Relaxed structures: Bi(0001) on Zr-ended Zr2SnC(0001) (211 MAX structure)

The metal film is strained to fit the substrate, and the learned potential PET-MAD placed it. DFT then relaxed the substrate's upper half and the film's two nearest planes, with the rest of the film rigid.

The substrate's slab alone (24 C, 24 Sn and 48 Zr atoms), relaxed in r2SCAN+rVV10:
96
Lattice="0 -11.6585 0 10.0966 -5.8292 0 0 0 35.8301" pbc="T T F"
Sn 6.731 -15.543 5.5
Sn 1.683 -12.629 5.5
Sn 5.048 -12.629 5.5
Sn 8.414 -12.629 5.5
Sn 0 -9.714 5.5
Sn 3.365 -9.714 5.5
Sn 6.731 -9.714 5.5
Sn 1.683 -6.799 5.5
Sn 5.048 -6.799 5.5
Sn 8.414 -6.799 5.5
Sn 0 -3.885 5.5
Sn 3.365 -3.885 5.5
Zr 6.731 -13.602 8.073
Zr 1.683 -10.687 8.073
Zr 5.048 -10.687 8.073
Zr 8.414 -10.687 8.073
Zr 0 -7.773 8.073
Zr 3.366 -7.773 8.073
Zr 6.731 -7.773 8.073
Zr 1.683 -4.858 8.073
Zr 5.048 -4.858 8.073
Zr 8.414 -4.858 8.073
Zr 0 -1.944 8.073
Zr 3.366 -1.944 8.073
C 8.414 -14.573 9.316
C 3.365 -11.658 9.316
C 6.731 -11.658 9.316
C 1.683 -8.744 9.316
C 5.048 -8.744 9.316
C 8.414 -8.744 9.316
C 0 -5.829 9.316
C 3.365 -5.829 9.316
C 6.731 -5.829 9.316
C 1.683 -2.914 9.316
C 5.048 -2.914 9.316
C 0 0 9.316
Zr 5.048 -12.63 10.563
Zr 8.414 -12.63 10.563
Zr 0 -9.715 10.563
Zr 3.365 -9.715 10.563
Zr 6.731 -9.715 10.563
Zr 1.683 -6.801 10.563
Zr 5.048 -6.801 10.563
Zr 8.414 -6.801 10.563
Zr 0 -3.886 10.563
Zr 3.365 -3.886 10.563
Zr 6.731 -3.886 10.563
Zr 1.683 -0.972 10.563
Sn 6.731 -13.602 12.969
Sn 1.683 -10.687 12.969
Sn 5.048 -10.687 12.969
Sn 8.414 -10.687 12.969
Sn 0 -7.772 12.969
Sn 3.366 -7.772 12.969
Sn 6.731 -7.772 12.969
Sn 1.683 -4.858 12.969
Sn 5.048 -4.858 12.969
Sn 8.414 -4.858 12.969
Sn 0 -1.943 12.969
Sn 3.366 -1.943 12.969
Zr 10.095 -15.549 15.391
Zr 5.047 -12.634 15.391
Zr 8.412 -12.634 15.391
Zr 3.364 -9.72 15.391
Zr 6.73 -9.72 15.391
Zr 10.095 -9.72 15.391
Zr 1.681 -6.805 15.391
Zr 5.047 -6.805 15.391
Zr 8.412 -6.805 15.391
Zr 3.364 -3.89 15.391
Zr 6.73 -3.89 15.391
Zr 1.681 -0.976 15.391
C 8.412 -14.578 16.645
C 3.364 -11.663 16.645
C 6.729 -11.663 16.645
C 10.095 -11.663 16.645
C 1.681 -8.748 16.645
C 5.047 -8.748 16.645
C 8.412 -8.748 16.645
C 3.364 -5.834 16.645
C 6.729 -5.834 16.645
C 10.095 -5.834 16.645
C 1.681 -2.919 16.645
C 5.047 -2.919 16.645
Zr 6.729 -13.606 17.868
Zr 10.095 -13.606 17.868
Zr 1.681 -10.691 17.868
Zr 5.047 -10.691 17.868
Zr 8.412 -10.691 17.868
Zr 3.364 -7.777 17.868
Zr 6.729 -7.777 17.868
Zr 10.095 -7.777 17.868
Zr 1.681 -4.862 17.868
Zr 5.047 -4.862 17.868
Zr 8.412 -4.862 17.868
Zr 3.364 -1.947 17.868

The strained film alone (42 Bi atoms), relaxed in r2SCAN+rVV10:
42
Lattice="0 -11.6585 0 10.0966 -5.8292 0 0 0 35.8301" pbc="T T F"
Bi 9.697 -12.302 19.831
Bi 5.37 -11.47 19.831
Bi 1.043 -10.637 19.831
Bi 8.255 -8.139 19.831
Bi 3.928 -7.306 19.831
Bi 6.812 -3.975 19.831
Bi 2.485 -3.142 19.831
Bi 7.293 -13.135 21.49
Bi 2.966 -12.302 21.49
Bi 5.85 -8.971 21.49
Bi 1.523 -8.138 21.49
Bi 8.735 -5.64 21.49
Bi 4.408 -4.807 21.49
Bi 0.081 -3.975 21.49
Bi 9.216 -14.802 24.088
Bi 4.889 -13.969 24.088
Bi 7.773 -10.638 24.088
Bi 3.446 -9.806 24.088
Bi 6.331 -6.475 24.088
Bi 2.004 -5.642 24.088
Bi 0.562 -1.478 24.088
Bi 9.697 -12.304 25.701
Bi 5.369 -11.471 25.701
Bi 1.042 -10.638 25.701
Bi 8.254 -8.14 25.701
Bi 3.927 -7.307 25.701
Bi 6.812 -3.976 25.701
Bi 2.485 -3.144 25.701
Bi 7.293 -13.137 28.099
Bi 2.965 -12.304 28.099
Bi 5.85 -8.973 28.099
Bi 1.523 -8.14 28.099
Bi 8.735 -5.642 28.099
Bi 4.408 -4.809 28.099
Bi 0.081 -3.976 28.099
Bi 9.216 -14.802 29.712
Bi 4.889 -13.969 29.712
Bi 7.773 -10.638 29.712
Bi 3.446 -9.806 29.712
Bi 6.331 -6.475 29.712
Bi 2.004 -5.642 29.712
Bi 0.562 -1.478 29.712
